Relaxed structures: Fm-3m LiCl(100) on P-4m2 AlInAs2(001) [zincblende (100)]

5 cells of LiCl(100) on 4 of AlInAs2(001), with [031] along [010]; the film is strained by +3.0% and +3.0% in the plane and −1.7% along its normal. The learned potential PET-MAD placed the film on the substrate, for up to three pairs of terminations. DFT then relaxed up to 6 Å on each side of the interface, with the rest of the substrate held and the rest of the film rigid, and the same atoms of each slab alone.

The interface (16 Al, 32 As, 40 Cl, 16 In and 40 Li atoms), relaxed in r2SCAN+rVV10:
144
Lattice="0 8.2796 0 -8.2796 0 0 0 0 56" pbc="T T F"
In -0.003 0.006 7.187
In -4.143 4.146 7.187
As -4.138 1.679 7.387
As 0 2.473 7.386
As -8.277 5.818 7.387
As -4.14 6.612 7.386
Al -6.209 2.067 8.814
Al -2.072 2.068 8.816
Al -6.212 6.207 8.816
Al -2.069 6.206 8.814
As -6.192 4.136 10.188
As -2.086 4.137 10.189
As -6.225 8.277 10.189
As -2.053 8.275 10.188
In -4.14 0 11.786
In 0 0 11.786
In -4.14 4.14 11.786
In 0 4.14 11.786
As -4.14 2.07 13.387
As 0 2.07 13.387
As -4.14 6.21 13.387
As 0 6.21 13.387
Al -6.21 2.07 14.735
Al -2.07 2.07 14.735
Al -6.21 6.21 14.735
Al -2.07 6.21 14.735
As -6.21 0 16.083
As -2.07 0 16.083
As -6.21 4.14 16.083
As -2.07 4.14 16.083
In -4.14 0 17.684
In 0 0 17.684
In -4.14 4.14 17.684
In 0 4.14 17.684
As -4.14 2.07 19.285
As 0 2.07 19.285
As -4.14 6.21 19.285
As 0 6.21 19.285
Al -6.21 2.07 20.633
Al -2.07 2.07 20.633
Al -6.21 6.21 20.633
Al -2.07 6.21 20.633
As -6.21 0 21.981
As -2.07 0 21.981
As -6.21 4.14 21.981
As -2.07 4.14 21.981
In -4.14 0 23.582
In 0 0 23.582
In -4.14 4.14 23.582
In 0 4.14 23.582
As -8.262 2.09 25.194
As -4.152 2.051 25.195
As -8.268 6.194 25.17
As -4.159 6.226 25.169
Al -2.066 2.064 26.544
Al -2.076 6.208 26.502
Al -6.206 2.078 26.599
Al -6.213 6.221 26.559
As -2.448 4.155 27.94
As -1.695 8.248 27.944
As -5.79 4.175 28.013
As -6.629 8.273 28.015
In -8.268 4.301 28.403
In -4.154 8.129 28.433
Li -7.162 8.188 31.027
Li -5.343 4.449 31.084
Cl -8.031 5.439 31.125
Cl -4.419 7.158 31.139
Cl -6.198 2.151 31.321
Cl -1.251 0.61 31.439
Li -2.07 6.357 31.411
Cl -2.957 3.781 31.462
Li -3.686 1.441 31.574
Li -0.627 2.983 31.578
Li -6.238 2.164 33.792
Cl -5.435 4.703 33.77
Li -7.847 5.512 33.819
Cl -2.088 6.323 33.839
Li -4.619 7.132 33.818
Cl -7.039 7.934 33.765
Li -1.21 0.494 33.851
Cl -3.777 1.315 33.904
Cl -0.403 3.039 33.899
Li -2.987 3.892 33.863
Cl -1.266 0.526 36.33
Li -3.75 1.354 36.33
Cl -6.234 2.182 36.33
Li -0.438 3.01 36.33
Cl -2.922 3.837 36.33
Li -5.406 4.665 36.33
Cl -7.89 5.493 36.33
Li -2.094 6.321 36.33
Cl -4.578 7.149 36.33
Li -7.062 7.977 36.33
Li -1.266 0.526 38.827
Cl -3.75 1.354 38.827
Li -6.234 2.182 38.827
Cl -0.438 3.01 38.827
Li -2.922 3.837 38.827
Cl -5.406 4.665 38.827
Li -7.89 5.493 38.827
Cl -2.094 6.321 38.827
Li -4.578 7.149 38.827
Cl -7.062 7.977 38.827
Cl -1.266 0.526 41.324
Li -3.75 1.354 41.324
Cl -6.234 2.182 41.324
Li -0.438 3.01 41.324
Cl -2.922 3.837 41.324
Li -5.406 4.665 41.324
Cl -7.89 5.493 41.324
Li -2.094 6.321 41.324
Cl -4.578 7.149 41.324
Li -7.062 7.977 41.324
Li -1.266 0.526 43.822
Cl -3.75 1.354 43.822
Li -6.234 2.182 43.822
Cl -0.438 3.01 43.822
Li -2.922 3.837 43.822
Cl -5.406 4.665 43.822
Li -7.89 5.493 43.822
Cl -2.094 6.321 43.822
Li -4.578 7.149 43.822
Cl -7.062 7.977 43.822
Cl -1.269 0.523 46.292
Cl -6.236 2.179 46.292
Cl -2.924 3.835 46.292
Cl -7.892 5.491 46.292
Cl -4.58 7.147 46.292
Li -3.736 1.361 46.353
Li -0.424 3.017 46.353
Li -5.392 4.673 46.353
Li -2.08 6.329 46.353
Li -7.048 7.985 46.353
Li -1.262 0.528 48.683
Li -6.23 2.184 48.683
Li -2.918 3.84 48.683
Li -7.886 5.496 48.683
Li -4.574 7.152 48.683
Cl -3.749 1.351 48.859
Cl -0.438 3.007 48.859
Cl -5.405 4.663 48.859
Cl -2.094 6.319 48.859
Cl -7.061 7.975 48.859

The strained slab of Fm-3m LiCl(100) alone (40 Cl and 40 Li atoms), relaxed in r2SCAN+rVV10:
80
Lattice="0 8.2796 0 -8.2796 0 0 0 0 30.72" pbc="T T F"
Cl -1.267 0.528 6.578
Cl -6.235 2.184 6.578
Cl -2.923 3.84 6.578
Cl -7.891 5.496 6.578
Cl -4.579 7.152 6.578
Li -3.749 1.358 6.753
Li -0.437 3.014 6.753
Li -5.405 4.67 6.753
Li -2.093 6.326 6.753
Li -7.061 7.982 6.753
Li -1.265 0.53 9.084
Cl -3.75 1.358 9.144
Li -6.233 2.186 9.084
Cl -0.438 3.014 9.144
Li -2.921 3.842 9.084
Cl -5.406 4.67 9.144
Li -7.889 5.498 9.084
Cl -2.094 6.325 9.144
Li -4.577 7.154 9.084
Cl -7.062 7.981 9.144
Cl -1.266 0.531 11.614
Li -3.75 1.359 11.614
Cl -6.234 2.187 11.614
Li -0.438 3.015 11.614
Cl -2.922 3.843 11.614
Li -5.406 4.671 11.614
Cl -7.89 5.499 11.614
Li -2.094 6.327 11.614
Cl -4.578 7.155 11.614
Li -7.062 7.983 11.614
Li -1.266 0.531 14.111
Cl -3.75 1.359 14.111
Li -6.234 2.187 14.111
Cl -0.438 3.015 14.111
Li -2.922 3.843 14.111
Cl -5.406 4.671 14.111
Li -7.89 5.499 14.111
Cl -2.094 6.327 14.111
Li -4.578 7.155 14.111
Cl -7.062 7.983 14.111
Cl -1.266 0.531 16.608
Li -3.75 1.359 16.608
Cl -6.234 2.187 16.608
Li -0.438 3.015 16.608
Cl -2.922 3.843 16.608
Li -5.406 4.671 16.608
Cl -7.89 5.499 16.608
Li -2.094 6.327 16.608
Cl -4.578 7.155 16.608
Li -7.062 7.983 16.608
Li -1.266 0.531 19.105
Cl -3.75 1.359 19.105
Li -6.234 2.187 19.105
Cl -0.438 3.015 19.105
Li -2.922 3.843 19.105
Cl -5.406 4.671 19.105
Li -7.89 5.499 19.105
Cl -2.094 6.327 19.105
Li -4.578 7.155 19.105
Cl -7.062 7.983 19.105
Cl -1.268 0.529 21.576
Li -3.736 1.367 21.637
Cl -6.236 2.185 21.576
Li -0.424 3.023 21.637
Cl -2.924 3.841 21.576
Li -5.392 4.679 21.637
Cl -7.892 5.497 21.576
Li -2.08 6.335 21.637
Cl -4.58 7.152 21.576
Li -7.048 7.991 21.637
Li -1.262 0.534 23.967
Li -6.229 2.19 23.967
Li -2.918 3.846 23.967
Li -7.885 5.502 23.967
Li -4.574 7.158 23.967
Cl -3.749 1.357 24.142
Cl -0.437 3.013 24.142
Cl -5.405 4.669 24.142
Cl -2.093 6.325 24.142
Cl -7.061 7.981 24.142
